Relaxed surfaces of YScO3 (Ibca)

Miller indices refer to the conventional cell with roughly a = 10.3 Å, b = 10.3 Å, c = 10.3 Å. A slab's termination, or an adsorbate's site, needn't be the most stable one. Unless it was free, the lattice is the bulk crystal's, which may come from another functional.

A (111) slab with H2O added as an adsorbate (H2O73Sc24Y24), relaxed in r2SCAN with the first 40 atoms held:
123
Lattice="14.4249 0 0 7.1946 12.5687 0 0 0 23.4163" pbc="T T F"
O 3.62 4.099 6.515
O 1.913 1.297 6.575
O 5.351 1.274 6.594
O 14.621 4.277 6.738
O 7.31 3.979 6.932
O 10.63 10.486 6.919
O 10.677 4.214 6.957
O 12.708 7.312 7.001
O 9.241 7.67 6.995
O 7.478 10.402 7.005
O 8.903 1.572 7.143
O 16.015 7.283 7.063
Sc 3.632 2.219 7.301
Y 12.685 5.063 7.28
Y 8.876 5.445 7.28
Y 5.408 4.946 7.403
Sc 11.1 8.598 7.415
Y 12.331 11.823 7.409
Sc 14.848 2.356 7.479
Sc 6.961 2.07 7.647
Sc 10.758 2.243 7.643
Y 16.446 5.182 7.556
Sc 7.451 8.484 7.579
Y 9.008 11.893 7.575
O 11.172 0.168 7.734
Sc 14.406 8.321 7.693
Y 20.107 11.431 7.725
Y 16.253 12.043 7.754
Sc 17.644 8.256 7.895
O 19.47 9.242 7.851
O 16.14 9.793 7.929
O 12.787 2.871 8.12
O 6.944 6.503 8.116
O 12.945 9.75 8.14
O 14.372 0.468 8.354
O 3.91 6.331 8.359
O 14.186 12.459 8.394
O 5.196 3.132 8.549
O 3.655 0.279 8.629
O 1.925 3.099 8.587
O 9.239 5.445 9.421
O 10.792 8.282 9.419
O 12.596 5.525 9.464
O 7.479 8.681 9.577
O 10.546 2.191 9.681
O 14.523 8.073 9.726
O 7.504 2.113 9.826
O 16.059 5.692 9.926
O 17.72 8.414 9.926
O 8.807 11.44 9.872
O 19.905 11.43 9.899
O 16.476 11.973 9.919
Y 12.423 3.363 10.245
Sc 7.469 6.566 10.188
Y 5.375 9.182 10.201
Sc 11.188 0.259 10.329
Y 12.668 9.264 10.296
Y 16.01 9.775 10.283
Sc 7.238 0.113 10.458
Sc 14.451 0.114 10.457
Sc 10.832 6.398 10.455
Sc 18.043 6.399 10.46
Y 9.001 3.531 10.621
Sc 10.483 12.536 10.58
Y 5.663 3.017 10.653
Y 16.296 3.613 10.71
Sc 14.199 6.228 10.721
Y 9.247 9.434 10.673
O 5.191 0.821 11.001
O 1.769 1.364 11.015
O 12.862 1.354 11.04
O 3.951 4.386 10.996
O 5.611 7.104 10.988
O 14.166 10.681 11.093
O 7.146 4.722 11.191
O 11.124 10.606 11.237
O 14.192 4.11 11.339
O 9.071 7.268 11.449
O 10.875 4.515 11.496
O 12.418 7.348 11.489
O 19.743 9.7 12.322
O 18.012 12.513 12.282
O 16.482 9.645 12.389
O 7.483 0.338 12.52
O 17.759 6.476 12.559
O 7.299 12.329 12.558
O 8.723 3.045 12.776
O 14.713 6.293 12.784
O 8.882 9.926 12.796
O 5.525 3.006 12.993
Sc 4.018 4.547 13.031
O 2.191 3.557 13.06
O 3.302 0.06 13.199
Y 5.415 0.754 13.165
Y 1.563 1.365 13.191
Sc 7.262 4.474 13.223
Y 12.661 0.905 13.336
Sc 14.227 4.309 13.341
Y 5.234 7.613 13.336
Sc 10.913 10.556 13.278
Sc 14.709 10.72 13.263
Sc 6.821 10.443 13.433
Y 9.337 0.971 13.505
Sc 10.571 4.196 13.501
Y 12.776 7.344 13.628
Y 8.982 7.732 13.636
Y 16.223 7.799 13.555
Sc 18.035 10.587 13.597
O 5.659 5.52 13.845
O 12.767 11.229 13.778
O 14.191 2.391 13.912
O 12.429 5.119 13.922
O 8.963 5.483 13.917
O 11.037 2.307 13.997
O 10.987 8.583 13.968
O 14.329 8.82 13.953
O 7.048 8.52 14.172
O 16.321 11.52 14.327
O 19.756 11.503 14.335
O 18.1 8.721 14.442
H 17.418 7.908 15.636
O 16.695 7.229 15.876
H 16.232 7.558 16.65

A (111) slab with H2O added as an adsorbate (H2O73Sc24Y24), relaxed in r2SCAN with the first 40 atoms held:
123
Lattice="14.4249 0 0 7.1946 12.5687 0 0 0 23.4163" pbc="T T F"
O 3.62 4.099 6.515
O 1.913 1.297 6.575
O 5.351 1.274 6.594
O 14.621 4.277 6.738
O 7.31 3.979 6.932
O 10.63 10.486 6.919
O 10.677 4.214 6.957
O 12.708 7.312 7.001
O 9.241 7.67 6.995
O 7.478 10.402 7.005
O 8.903 1.572 7.143
O 16.015 7.283 7.063
Sc 3.632 2.219 7.301
Y 12.685 5.063 7.28
Y 8.876 5.445 7.28
Y 5.408 4.946 7.403
Sc 11.1 8.598 7.415
Y 12.331 11.823 7.409
Sc 14.848 2.356 7.479
Sc 6.961 2.07 7.647
Sc 10.758 2.243 7.643
Y 16.446 5.182 7.556
Sc 7.451 8.484 7.579
Y 9.008 11.893 7.575
O 11.172 0.168 7.734
Sc 14.406 8.321 7.693
Y 20.107 11.431 7.725
Y 16.253 12.043 7.754
Sc 17.644 8.256 7.895
O 19.47 9.242 7.851
O 16.14 9.793 7.929
O 12.787 2.871 8.12
O 6.944 6.503 8.116
O 12.945 9.75 8.14
O 14.372 0.468 8.354
O 3.91 6.331 8.359
O 14.186 12.459 8.394
O 5.196 3.132 8.549
O 3.655 0.279 8.629
O 1.925 3.099 8.587
O 9.239 5.456 9.42
O 10.783 8.285 9.417
O 12.597 5.524 9.464
O 7.481 8.687 9.578
O 10.547 2.18 9.688
O 14.518 8.068 9.719
O 7.5 2.108 9.827
O 16.06 5.695 9.923
O 17.719 8.417 9.929
O 19.894 11.436 9.918
O 8.807 11.455 9.881
O 16.481 11.959 9.915
Y 12.421 3.354 10.245
Sc 7.473 6.561 10.2
Y 5.381 9.183 10.191
Y 16.004 9.779 10.24
Y 12.649 9.249 10.286
Sc 11.151 0.251 10.413
Sc 7.217 0.122 10.465
Sc 14.452 0.113 10.473
Sc 10.834 6.392 10.456
Sc 18.047 6.394 10.453
Y 8.999 3.533 10.602
Sc 10.534 12.558 10.582
Y 5.652 3.002 10.659
Y 16.294 3.61 10.709
Sc 14.202 6.224 10.721
Y 9.249 9.45 10.674
O 1.812 1.361 11.048
O 3.938 4.389 10.977
O 5.616 7.116 10.998
O 5.233 0.812 11.066
O 12.839 1.35 11.085
O 14.15 10.641 11.074
O 7.144 4.723 11.206
O 11.122 10.628 11.24
O 14.193 4.111 11.336
O 10.883 4.521 11.486
O 9.077 7.277 11.451
O 12.425 7.347 11.492
O 19.761 9.718 12.326
O 16.486 9.718 12.357
O 17.953 12.507 12.384
O 7.581 0.223 12.483
O 17.773 6.482 12.548
O 7.306 12.34 12.576
O 8.754 3.058 12.726
O 14.738 6.308 12.784
O 8.889 9.941 12.8
O 5.484 3.045 12.927
Sc 4.018 4.54 13.014
O 2.167 3.587 13.072
Sc 14.643 10.692 13.145
Y 1.592 1.363 13.224
Sc 14.253 4.308 13.333
Sc 7.244 4.422 13.25
Y 5.251 7.597 13.35
Sc 10.914 10.603 13.287
O 3.365 0.105 13.385
Y 5.574 0.805 13.353
Y 12.629 0.923 13.368
Sc 6.871 10.449 13.44
Sc 10.58 4.216 13.494
Y 16.284 7.87 13.477
Sc 18.165 10.568 13.494
Y 12.801 7.353 13.629
Y 9.005 7.724 13.634
Y 9.176 1.121 13.688
O 12.796 11.185 13.72
O 14.192 2.394 13.917
O 12.446 5.135 13.912
O 5.656 5.511 13.863
O 8.963 5.472 13.917
O 11.004 8.597 13.96
O 14.384 8.823 13.973
O 11.004 2.328 14.051
O 7.068 8.52 14.166
O 19.782 11.488 14.348
O 18.073 8.725 14.365
O 16.337 11.446 14.506
O 7.229 1.481 14.902
H 16.205 11.206 15.427
H 7.112 1.696 15.828

A (111) slab with NH3 added as an adsorbate (H3NO72Sc24Y24), relaxed in r2SCAN with the first 40 atoms held:
124
Lattice="14.4249 0 0 7.1946 12.5687 0 0 0 23.4163" pbc="T T F"
O 3.62 4.099 6.515
O 1.913 1.297 6.575
O 5.351 1.274 6.594
O 14.621 4.277 6.738
O 7.31 3.979 6.932
O 10.63 10.486 6.919
O 10.677 4.214 6.957
O 12.708 7.312 7.001
O 9.241 7.67 6.995
O 7.478 10.402 7.005
O 8.903 1.572 7.143
O 16.015 7.283 7.063
Sc 3.632 2.219 7.301
Y 12.685 5.063 7.28
Y 8.876 5.445 7.28
Y 5.408 4.946 7.403
Sc 11.1 8.598 7.415
Y 12.331 11.823 7.409
Sc 14.848 2.356 7.479
Sc 6.961 2.07 7.647
Sc 10.758 2.243 7.643
Y 16.446 5.182 7.556
Sc 7.451 8.484 7.579
Y 9.008 11.893 7.575
O 11.172 0.168 7.734
Sc 14.406 8.321 7.693
Y 20.107 11.431 7.725
Y 16.253 12.043 7.754
Sc 17.644 8.256 7.895
O 19.47 9.242 7.851
O 16.14 9.793 7.929
O 12.787 2.871 8.12
O 6.944 6.503 8.116
O 12.945 9.75 8.14
O 14.372 0.468 8.354
O 3.91 6.331 8.359
O 14.186 12.459 8.394
O 5.196 3.132 8.549
O 3.655 0.279 8.629
O 1.925 3.099 8.587
O 9.242 5.45 9.421
O 10.791 8.284 9.421
O 12.599 5.527 9.466
O 7.478 8.682 9.578
O 10.547 2.191 9.684
O 14.521 8.072 9.724
O 7.507 2.113 9.826
O 16.06 5.692 9.928
O 17.717 8.413 9.927
O 8.806 11.44 9.873
O 19.902 11.431 9.904
O 16.473 11.975 9.919
Y 12.424 3.361 10.243
Sc 7.468 6.568 10.19
Y 5.374 9.182 10.207
Y 12.665 9.266 10.295
Y 16.001 9.779 10.261
Sc 11.179 0.257 10.358
Sc 7.245 0.114 10.462
Sc 14.445 0.111 10.458
Sc 10.836 6.399 10.457
Sc 18.049 6.398 10.458
Y 9.004 3.533 10.618
Sc 10.482 12.536 10.576
Y 5.667 3.013 10.651
Y 16.297 3.612 10.71
Sc 14.202 6.228 10.726
Y 9.245 9.435 10.677
O 5.19 0.819 11.003
O 1.771 1.363 11.018
O 12.862 1.355 11.046
O 3.953 4.38 10.989
O 5.61 7.103 10.989
O 14.161 10.682 11.09
O 7.145 4.724 11.192
O 11.121 10.609 11.242
O 14.193 4.112 11.339
O 10.88 4.522 11.493
O 9.071 7.27 11.453
O 12.427 7.352 11.495
O 19.752 9.697 12.329
O 18.01 12.515 12.306
O 16.474 9.656 12.358
O 7.485 0.333 12.526
O 17.763 6.463 12.558
O 7.296 12.326 12.561
O 8.733 3.059 12.768
O 14.726 6.293 12.797
O 8.883 9.925 12.802
O 5.533 3.003 12.99
Sc 4.026 4.54 13.021
O 2.199 3.555 13.068
O 3.302 0.059 13.226
Y 5.418 0.751 13.165
Y 1.561 1.362 13.193
Sc 7.265 4.475 13.225
Y 12.652 0.902 13.337
Sc 14.221 4.309 13.338
Sc 10.912 10.557 13.283
Sc 14.713 10.721 13.263
Y 5.225 7.615 13.362
Sc 6.822 10.442 13.442
Sc 10.574 4.204 13.496
Y 16.265 7.849 13.511
Y 9.3 1.012 13.565
Y 12.795 7.352 13.636
Y 8.985 7.734 13.64
Sc 18.034 10.585 13.6
O 12.772 11.223 13.783
O 14.193 2.393 13.918
O 12.433 5.131 13.929
O 5.655 5.512 13.86
O 8.962 5.486 13.927
O 11.054 2.326 13.999
O 10.994 8.584 13.972
O 14.363 8.814 13.99
O 7.05 8.519 14.187
O 16.318 11.482 14.333
O 18.052 8.696 14.398
O 19.755 11.499 14.351
N 8.714 1.228 16.043
H 8.761 0.213 16.142
H 9.552 1.618 16.463
H 7.928 1.566 16.584

A (111) slab with NH3 added as an adsorbate (H3NO72Sc24Y24), relaxed in r2SCAN with the first 40 atoms held:
124
Lattice="14.4249 0 0 7.1946 12.5687 0 0 0 23.4163" pbc="T T F"
O 3.62 4.099 6.515
O 1.913 1.297 6.575
O 5.351 1.274 6.594
O 14.621 4.277 6.738
O 7.31 3.979 6.932
O 10.63 10.486 6.919
O 10.677 4.214 6.957
O 12.708 7.312 7.001
O 9.241 7.67 6.995
O 7.478 10.402 7.005
O 8.903 1.572 7.143
O 16.015 7.283 7.063
Sc 3.632 2.219 7.301
Y 12.685 5.063 7.28
Y 8.876 5.445 7.28
Y 5.408 4.946 7.403
Sc 11.1 8.598 7.415
Y 12.331 11.823 7.409
Sc 14.848 2.356 7.479
Sc 6.961 2.07 7.647
Sc 10.758 2.243 7.643
Y 16.446 5.182 7.556
Sc 7.451 8.484 7.579
Y 9.008 11.893 7.575
O 11.172 0.168 7.734
Sc 14.406 8.321 7.693
Y 20.107 11.431 7.725
Y 16.253 12.043 7.754
Sc 17.644 8.256 7.895
O 19.47 9.242 7.851
O 16.14 9.793 7.929
O 12.787 2.871 8.12
O 6.944 6.503 8.116
O 12.945 9.75 8.14
O 14.372 0.468 8.354
O 3.91 6.331 8.359
O 14.186 12.459 8.394
O 5.196 3.132 8.549
O 3.655 0.279 8.629
O 1.925 3.099 8.587
O 9.239 5.444 9.423
O 10.791 8.282 9.419
O 12.595 5.525 9.466
O 7.48 8.68 9.577
O 10.546 2.192 9.682
O 14.523 8.073 9.725
O 7.507 2.114 9.827
O 16.06 5.691 9.925
O 17.72 8.413 9.928
O 8.807 11.439 9.872
O 19.905 11.43 9.899
O 16.476 11.973 9.919
Y 12.423 3.363 10.244
Sc 7.469 6.566 10.189
Y 5.376 9.181 10.201
Sc 11.187 0.26 10.33
Y 12.668 9.265 10.295
Y 16.009 9.774 10.285
Sc 7.241 0.11 10.458
Sc 14.45 0.112 10.457
Sc 10.834 6.398 10.456
Sc 18.043 6.399 10.46
Y 9.002 3.531 10.625
Sc 10.483 12.535 10.577
Y 5.666 3.013 10.652
Y 16.296 3.613 10.708
Sc 14.203 6.23 10.722
Y 9.246 9.433 10.675
O 5.191 0.818 11.001
O 1.772 1.364 11.016
O 12.864 1.354 11.041
O 3.952 4.381 10.991
O 5.61 7.101 10.987
O 14.163 10.681 11.092
O 7.145 4.722 11.197
O 11.123 10.606 11.239
O 14.194 4.108 11.338
O 10.876 4.515 11.5
O 9.07 7.268 11.451
O 12.419 7.351 11.49
O 19.754 9.701 12.319
O 18.014 12.517 12.282
O 16.469 9.654 12.391
O 7.486 0.336 12.52
O 17.76 6.464 12.56
O 7.3 12.328 12.559
O 8.724 3.047 12.782
O 14.714 6.294 12.778
O 8.884 9.924 12.799
O 5.529 3.003 12.992
Sc 4.023 4.542 13.022
O 2.197 3.557 13.07
O 3.302 0.059 13.213
Y 5.418 0.748 13.163
Y 1.564 1.363 13.19
Sc 7.261 4.474 13.228
Y 12.662 0.903 13.338
Sc 14.225 4.313 13.337
Y 5.228 7.616 13.343
Sc 10.914 10.554 13.28
Sc 14.717 10.713 13.269
Sc 6.823 10.441 13.436
Y 9.34 0.969 13.506
Sc 10.57 4.196 13.504
Y 12.787 7.348 13.629
Y 8.984 7.732 13.638
Y 16.244 7.796 13.574
Sc 18.034 10.573 13.601
O 12.769 11.223 13.777
O 14.194 2.393 13.916
O 12.432 5.122 13.928
O 5.651 5.514 13.865
O 8.961 5.483 13.923
O 11.039 2.308 14.001
O 10.99 8.582 13.973
O 14.341 8.817 13.98
O 7.049 8.518 14.18
O 16.321 11.521 14.334
O 19.758 11.501 14.339
O 18.087 8.712 14.41
N 16.334 7.169 16.064
H 17.196 7.719 16.092
H 16.49 6.307 16.572
H 15.631 7.697 16.571

A (111) slab with NH3 added as an adsorbate (H3NO72Sc24Y24), relaxed in r2SCAN with the first 40 atoms held:
124
Lattice="14.4249 0 0 7.1946 12.5687 0 0 0 23.4163" pbc="T T F"
O 3.62 4.099 6.515
O 1.913 1.297 6.575
O 5.351 1.274 6.594
O 14.621 4.277 6.738
O 7.31 3.979 6.932
O 10.63 10.486 6.919
O 10.677 4.214 6.957
O 12.708 7.312 7.001
O 9.241 7.67 6.995
O 7.478 10.402 7.005
O 8.903 1.572 7.143
O 16.015 7.283 7.063
Sc 3.632 2.219 7.301
Y 12.685 5.063 7.28
Y 8.876 5.445 7.28
Y 5.408 4.946 7.403
Sc 11.1 8.598 7.415
Y 12.331 11.823 7.409
Sc 14.848 2.356 7.479
Sc 6.961 2.07 7.647
Sc 10.758 2.243 7.643
Y 16.446 5.182 7.556
Sc 7.451 8.484 7.579
Y 9.008 11.893 7.575
O 11.172 0.168 7.734
Sc 14.406 8.321 7.693
Y 20.107 11.431 7.725
Y 16.253 12.043 7.754
Sc 17.644 8.256 7.895
O 19.47 9.242 7.851
O 16.14 9.793 7.929
O 12.787 2.871 8.12
O 6.944 6.503 8.116
O 12.945 9.75 8.14
O 14.372 0.468 8.354
O 3.91 6.331 8.359
O 14.186 12.459 8.394
O 5.196 3.132 8.549
O 3.655 0.279 8.629
O 1.925 3.099 8.587
O 9.24 5.448 9.421
O 10.79 8.283 9.42
O 12.598 5.526 9.467
O 7.475 8.683 9.578
O 10.546 2.191 9.683
O 14.52 8.072 9.724
O 7.5 2.11 9.828
O 16.06 5.691 9.929
O 17.717 8.413 9.928
O 8.807 11.443 9.868
O 19.91 11.43 9.902
O 16.482 11.972 9.915
Y 12.422 3.362 10.245
Sc 7.466 6.567 10.19
Y 5.373 9.183 10.21
Sc 11.189 0.256 10.329
Y 12.661 9.263 10.297
Y 16.007 9.783 10.259
Sc 7.21 0.113 10.464
Sc 14.459 0.112 10.461
Sc 10.831 6.399 10.459
Sc 18.048 6.395 10.458
Y 8.995 3.533 10.615
Sc 10.507 12.543 10.568
Y 5.656 2.998 10.661
Y 16.296 3.61 10.713
Sc 14.202 6.228 10.726
Y 9.244 9.44 10.672
O 5.19 0.816 11.033
O 1.798 1.357 11.035
O 12.867 1.355 11.043
O 3.949 4.381 10.989
O 5.61 7.106 10.993
O 14.164 10.67 11.08
O 7.142 4.724 11.189
O 11.116 10.619 11.239
O 14.192 4.11 11.34
O 9.072 7.27 11.45
O 10.873 4.517 11.494
O 12.424 7.352 11.497
O 19.739 9.702 12.334
O 18.018 12.506 12.286
O 16.475 9.675 12.37
O 7.494 0.314 12.502
O 17.762 6.469 12.556
O 7.304 12.329 12.565
O 8.721 3.049 12.769
O 14.725 6.294 12.797
O 8.874 9.923 12.794
O 5.528 3.019 12.982
Sc 4.026 4.54 13.022
O 2.196 3.562 13.072
Y 1.581 1.36 13.211
Sc 7.253 4.474 13.219
Sc 14.711 10.714 13.231
Y 5.46 0.759 13.271
Y 12.666 0.906 13.337
Sc 14.225 4.309 13.338
Sc 10.906 10.564 13.285
O 3.322 0.066 13.352
Y 5.222 7.618 13.363
Sc 6.822 10.442 13.439
Y 9.334 0.981 13.476
Sc 10.569 4.203 13.498
Y 16.264 7.849 13.508
Y 12.792 7.355 13.637
Y 8.982 7.733 13.637
Sc 18.037 10.586 13.623
O 12.778 11.172 13.736
O 14.2 2.39 13.919
O 12.431 5.128 13.923
O 5.653 5.52 13.861
O 8.96 5.482 13.92
O 11.038 2.311 13.99
O 10.986 8.583 13.978
O 14.369 8.811 13.992
O 7.047 8.522 14.185
O 19.752 11.503 14.346
O 18.045 8.706 14.406
O 16.289 11.545 14.351
H 7.428 0.001 15.539
N 6.61 0.609 15.657
H 13.114 12.562 16.078
H 6.845 1.303 16.359

A (111) slab with NH3 added as an adsorbate (H3NO72Sc24Y24), relaxed in r2SCAN with the first 40 atoms held:
124
Lattice="14.4249 0 0 7.1946 12.5687 0 0 0 23.4163" pbc="T T F"
O 3.62 4.099 6.515
O 1.913 1.297 6.575
O 5.351 1.274 6.594
O 14.621 4.277 6.738
O 7.31 3.979 6.932
O 10.63 10.486 6.919
O 10.677 4.214 6.957
O 12.708 7.312 7.001
O 9.241 7.67 6.995
O 7.478 10.402 7.005
O 8.903 1.572 7.143
O 16.015 7.283 7.063
Sc 3.632 2.219 7.301
Y 12.685 5.063 7.28
Y 8.876 5.445 7.28
Y 5.408 4.946 7.403
Sc 11.1 8.598 7.415
Y 12.331 11.823 7.409
Sc 14.848 2.356 7.479
Sc 6.961 2.07 7.647
Sc 10.758 2.243 7.643
Y 16.446 5.182 7.556
Sc 7.451 8.484 7.579
Y 9.008 11.893 7.575
O 11.172 0.168 7.734
Sc 14.406 8.321 7.693
Y 20.107 11.431 7.725
Y 16.253 12.043 7.754
Sc 17.644 8.256 7.895
O 19.47 9.242 7.851
O 16.14 9.793 7.929
O 12.787 2.871 8.12
O 6.944 6.503 8.116
O 12.945 9.75 8.14
O 14.372 0.468 8.354
O 3.91 6.331 8.359
O 14.186 12.459 8.394
O 5.196 3.132 8.549
O 3.655 0.279 8.629
O 1.925 3.099 8.587
O 9.24 5.446 9.422
O 10.794 8.274 9.416
O 12.597 5.529 9.465
O 7.474 8.68 9.578
O 10.544 2.194 9.679
O 14.529 8.072 9.723
O 7.51 2.116 9.824
O 16.063 5.685 9.932
O 17.714 8.411 9.93
O 8.808 11.44 9.876
O 19.897 11.426 9.897
O 16.476 11.976 9.916
Y 12.421 3.366 10.24
Sc 7.466 6.568 10.189
Y 5.369 9.182 10.205
Sc 11.188 0.257 10.319
Y 12.671 9.259 10.289
Y 16.005 9.783 10.268
Sc 7.234 0.115 10.451
Sc 14.466 0.126 10.456
Sc 10.836 6.398 10.456
Sc 18.04 6.391 10.459
Y 5.666 3.018 10.646
Y 9.001 3.534 10.621
Sc 10.475 12.543 10.608
Y 16.291 3.589 10.72
Sc 14.207 6.227 10.722
Y 9.249 9.432 10.661
O 5.211 0.822 10.98
O 1.748 1.36 11.024
O 12.854 1.357 11.03
O 3.944 4.373 10.998
O 5.609 7.104 10.995
O 14.163 10.678 11.098
O 7.144 4.725 11.193
O 11.129 10.586 11.222
O 14.191 4.119 11.334
O 9.071 7.27 11.448
O 10.876 4.516 11.499
O 12.428 7.348 11.493
O 19.733 9.703 12.332
O 18.013 12.51 12.281
O 16.48 9.672 12.374
O 7.485 0.331 12.52
O 7.279 12.321 12.541
O 17.758 6.464 12.563
O 8.721 3.048 12.778
O 14.728 6.303 12.795
O 8.885 9.928 12.79
O 5.53 3.004 12.99
Sc 4.016 4.533 13.028
O 3.323 0.051 13.057
Y 5.418 0.755 13.143
O 2.194 3.54 13.095
Sc 7.259 4.475 13.224
Sc 10.919 10.553 13.249
Y 12.648 0.91 13.301
Y 1.546 1.323 13.265
Sc 14.221 4.317 13.329
Sc 14.708 10.732 13.273
Y 5.224 7.611 13.36
Sc 6.828 10.443 13.411
Y 9.337 0.973 13.499
Sc 10.569 4.2 13.502
Y 16.263 7.856 13.511
Y 12.795 7.353 13.632
Y 8.987 7.733 13.629
Sc 18.044 10.581 13.62
O 12.763 11.235 13.791
O 14.152 2.411 13.891
O 12.429 5.134 13.927
O 5.649 5.511 13.863
O 8.961 5.486 13.919
O 11.033 2.308 13.999
O 10.994 8.584 13.959
O 14.361 8.822 13.989
O 7.052 8.524 14.174
O 16.325 11.526 14.329
O 18.052 8.702 14.407
O 19.787 11.514 14.362
H 7.363 12.406 15.629
N 1.021 0.398 15.672
H 0.728 1.261 16.123
H 8.843 12.492 16.311

A (111) slab with NH3 added as an adsorbate (H3NO72Sc24Y24), relaxed in r2SCAN with the first 40 atoms held:
124
Lattice="14.4249 0 0 7.1946 12.5687 0 0 0 23.4163" pbc="T T F"
O 3.62 4.099 6.515
O 1.913 1.297 6.575
O 5.351 1.274 6.594
O 14.621 4.277 6.738
O 7.31 3.979 6.932
O 10.63 10.486 6.919
O 10.677 4.214 6.957
O 12.708 7.312 7.001
O 9.241 7.67 6.995
O 7.478 10.402 7.005
O 8.903 1.572 7.143
O 16.015 7.283 7.063
Sc 3.632 2.219 7.301
Y 12.685 5.063 7.28
Y 8.876 5.445 7.28
Y 5.408 4.946 7.403
Sc 11.1 8.598 7.415
Y 12.331 11.823 7.409
Sc 14.848 2.356 7.479
Sc 6.961 2.07 7.647
Sc 10.758 2.243 7.643
Y 16.446 5.182 7.556
Sc 7.451 8.484 7.579
Y 9.008 11.893 7.575
O 11.172 0.168 7.734
Sc 14.406 8.321 7.693
Y 20.107 11.431 7.725
Y 16.253 12.043 7.754
Sc 17.644 8.256 7.895
O 19.47 9.242 7.851
O 16.14 9.793 7.929
O 12.787 2.871 8.12
O 6.944 6.503 8.116
O 12.945 9.75 8.14
O 14.372 0.468 8.354
O 3.91 6.331 8.359
O 14.186 12.459 8.394
O 5.196 3.132 8.549
O 3.655 0.279 8.629
O 1.925 3.099 8.587
O 9.241 5.451 9.42
O 10.782 8.283 9.416
O 12.594 5.522 9.465
O 7.48 8.689 9.576
O 10.546 2.182 9.69
O 14.517 8.066 9.718
O 7.502 2.109 9.829
O 16.061 5.694 9.926
O 17.718 8.416 9.929
O 19.893 11.435 9.917
O 8.806 11.455 9.881
O 16.481 11.958 9.914
Y 12.42 3.353 10.246
Sc 7.474 6.567 10.193
Y 5.379 9.184 10.19
Y 16.002 9.779 10.239
Y 12.648 9.247 10.285
Sc 11.15 0.249 10.412
Sc 7.215 0.121 10.467
Sc 14.452 0.114 10.472
Sc 10.832 6.392 10.457
Sc 18.048 6.393 10.454
Y 8.999 3.529 10.61
Sc 10.533 12.559 10.584
Y 5.654 2.999 10.662
Y 16.295 3.609 10.71
Sc 14.202 6.223 10.722
Y 9.248 9.451 10.671
O 1.807 1.362 11.045
O 3.942 4.386 10.983
O 5.617 7.118 10.998
O 5.232 0.815 11.054
O 12.838 1.349 11.082
O 14.147 10.639 11.072
O 7.145 4.731 11.189
O 11.122 10.626 11.237
O 14.193 4.11 11.336
O 9.075 7.28 11.449
O 10.878 4.518 11.491
O 12.424 7.345 11.493
O 19.758 9.721 12.325
O 16.483 9.717 12.355
O 17.957 12.497 12.382
O 7.579 0.214 12.483
O 17.772 6.48 12.55
O 7.304 12.341 12.574
O 8.721 3.061 12.749
O 14.737 6.308 12.785
O 8.888 9.944 12.797
O 5.513 3.05 12.945
Sc 4.023 4.539 13.02
O 2.173 3.585 13.074
Sc 14.64 10.689 13.139
Y 1.589 1.362 13.221
Sc 7.248 4.47 13.223
Sc 14.251 4.309 13.334
Sc 10.914 10.602 13.284
O 3.357 0.098 13.36
Y 5.562 0.798 13.356
Y 12.627 0.925 13.364
Y 5.245 7.606 13.351
Sc 6.868 10.453 13.439
Sc 10.582 4.222 13.5
Y 16.283 7.871 13.478
Sc 18.163 10.574 13.488
Y 12.8 7.354 13.63
Y 9.005 7.737 13.633
Y 9.168 1.124 13.693
O 12.796 11.183 13.726
O 14.191 2.396 13.915
O 12.444 5.136 13.916
O 5.652 5.523 13.867
O 8.968 5.491 13.908
O 11.006 2.334 14.031
O 11.005 8.599 13.959
O 14.383 8.822 13.975
O 7.064 8.527 14.166
O 19.779 11.49 14.347
O 18.068 8.731 14.367
O 16.322 11.444 14.507
N 7.193 1.374 15.113
H 16.232 11.171 15.424
H 7.015 2.232 15.631
H 7.201 0.659 15.839
